Relaxed crystal structures

Au2SbS2 (C2/m), relaxed in r2SCAN+rVV10:
{"group": "C2/m", "cell": {"a": 6.513, "b": 14.545, "c": 5.125, "beta": 94.24}, "sites": [["Au", "4e", 0.25, 0.25, 0], ["Au", "4h", 0, 0.1326, 0.5], ["Sb", "4i", 0.2097, 0, 0.94], ["S", "8j", 0.2047, 0.3746, 0.7256]]}

BaAu2S2 (I41/amd), relaxed in r2SCAN+rVV10:
{"group": "I4_1/amd", "origin": 2, "cell": {"a": 6.41, "c": 12.803}, "sites": [["Ba", "4a", 0, 0.75, 0.125], ["Au", "8d", 0, 0, 0.5], ["S", "8e", 0, 0.25, 0.6299]]}

Ag2HgS2 (P21/c), relaxed in r2SCAN+rVV10:
{"group": "P2_1/c", "cell": {"a": 4.082, "b": 7.942, "c": 6.585, "beta": 108.45}, "sites": [["Hg", "2a", 0, 0, 0], ["Ag", "4e", 0.382, 0.3501, 0.0934], ["S", "4e", 0.8044, 0.1279, 0.269]]}

HgAu2S2 (C2/c), relaxed in r2SCAN+rVV10:
{"group": "C2/c", "cell": {"a": 8.308, "b": 8.058, "c": 8.317, "beta": 118.18}, "sites": [["Au", "4a", 0, 0, 0], ["Au", "4c", 0.25, 0.25, 0], ["Hg", "4e", 0, 0.4377, 0.25], ["S", "8f", 0.2513, -0.0354, 0.95]]}

Ag2HgS2 (C2/c), relaxed in r2SCAN+rVV10:
{"group": "C2/c", "cell": {"a": 8.483, "b": 8.12, "c": 8.096, "beta": 120.72}, "sites": [["Ag", "4a", 0, 0, 0], ["Ag", "4c", 0.25, 0.25, 0], ["Hg", "4e", 0, 0.4396, 0.25], ["S", "8f", 0.2442, -0.0369, 0.933]]}

Au2AsS2 (C2/m), relaxed in r2SCAN+rVV10:
{"group": "C2/m", "cell": {"a": 6.227, "b": 14.218, "c": 5.157, "beta": 96.07}, "sites": [["Au", "4e", 0.25, 0.25, 0], ["Au", "4h", 0, 0.1272, 0.5], ["As", "4i", 0.192, 0, 0.9599], ["S", "8j", 0.2069, 0.382, 0.7406]]}

Au2PS2 (C2/m), relaxed in r2SCAN+rVV10:
{"group": "C2/m", "cell": {"a": 6.052, "b": 13.925, "c": 5.26, "beta": 98.41}, "sites": [["Au", "4e", 0.25, 0.25, 0], ["Au", "4h", 0, 0.1233, 0.5], ["P", "4i", 0.1837, 0, 0.9834], ["S", "8j", 0.2121, 0.3859, 0.7456]]}

Ag2AsS2 (C2/m), relaxed in r2SCAN+rVV10:
{"group": "C2/m", "cell": {"a": 6.058, "b": 14.273, "c": 5.423, "beta": 97.19}, "sites": [["Ag", "4e", 0.25, 0.25, 0], ["Ag", "4h", 0, 0.1263, 0.5], ["As", "4i", 0.2008, 0, 0.9798], ["S", "8j", 0.2006, 0.3831, 0.7423]]}

Au2AsS2 (C2/m), relaxed in r2SCAN+rVV10:
{"group": "C2/m", "cell": {"a": 7.342, "b": 13.706, "c": 4.547, "beta": 92.15}, "sites": [["Au", "4e", 0.25, 0.25, 0], ["Au", "4h", 0, 0.3841, 0.5], ["As", "4i", 0.1737, 0, -0.0046], ["S", "8j", 0.2009, 0.1256, 0.3284]]}

HgAu2S2 (C2/m), relaxed in r2SCAN+rVV10:
{"group": "C2/m", "cell": {"a": 6.859, "b": 6.769, "c": 5.148, "beta": 87.82}, "sites": [["Hg", "2a", 0, 0, 0], ["Au", "4f", 0.25, 0.25, 0.5], ["S", "4i", 0.3041, 0, 0.2022]]}

Au2AsS2 (P-1), relaxed in r2SCAN+rVV10:
{"group": "P-1", "cell": {"a": 4.772, "b": 6.426, "c": 7.989, "alpha": 93.36, "beta": 84.95, "gamma": 100.33}, "sites": [["Au", "1e", 0.5, 0.5, 0], ["Au", "1b", 0, 0, 0.5], ["Au", "2i", 0.9135, 0.6264, 0.2541], ["As", "2i", 0.8317, 0.1142, 0.0697], ["S", "2i", 0.1648, 0.3487, 0.2104], ["S", "2i", 0.6677, 0.9106, 0.301]]}

Tl2ZnS2 (Ibam), relaxed in r2SCAN+rVV10:
{"group": "Ibam", "cell": {"a": 6.625, "b": 12.657, "c": 6.103}, "sites": [["Zn", "4a", 0, 0, 0.25], ["Tl", "8j", 0.1576, 0.351, 0], ["S", "8j", 0.1907, 0.101, 0]]}

Au2TeS2 (P2/c), relaxed in r2SCAN+rVV10:
{"group": "P2/c", "cell": {"a": 4.394, "b": 4.55, "c": 12.312, "beta": 95.39}, "sites": [["Au", "2a", 0, 0, 0], ["Au", "2b", 0.5, 0.5, 0], ["Te", "2f", 0.5, 0.9582, 0.25], ["S", "4g", 0.2103, 0.319, 0.1338]]}
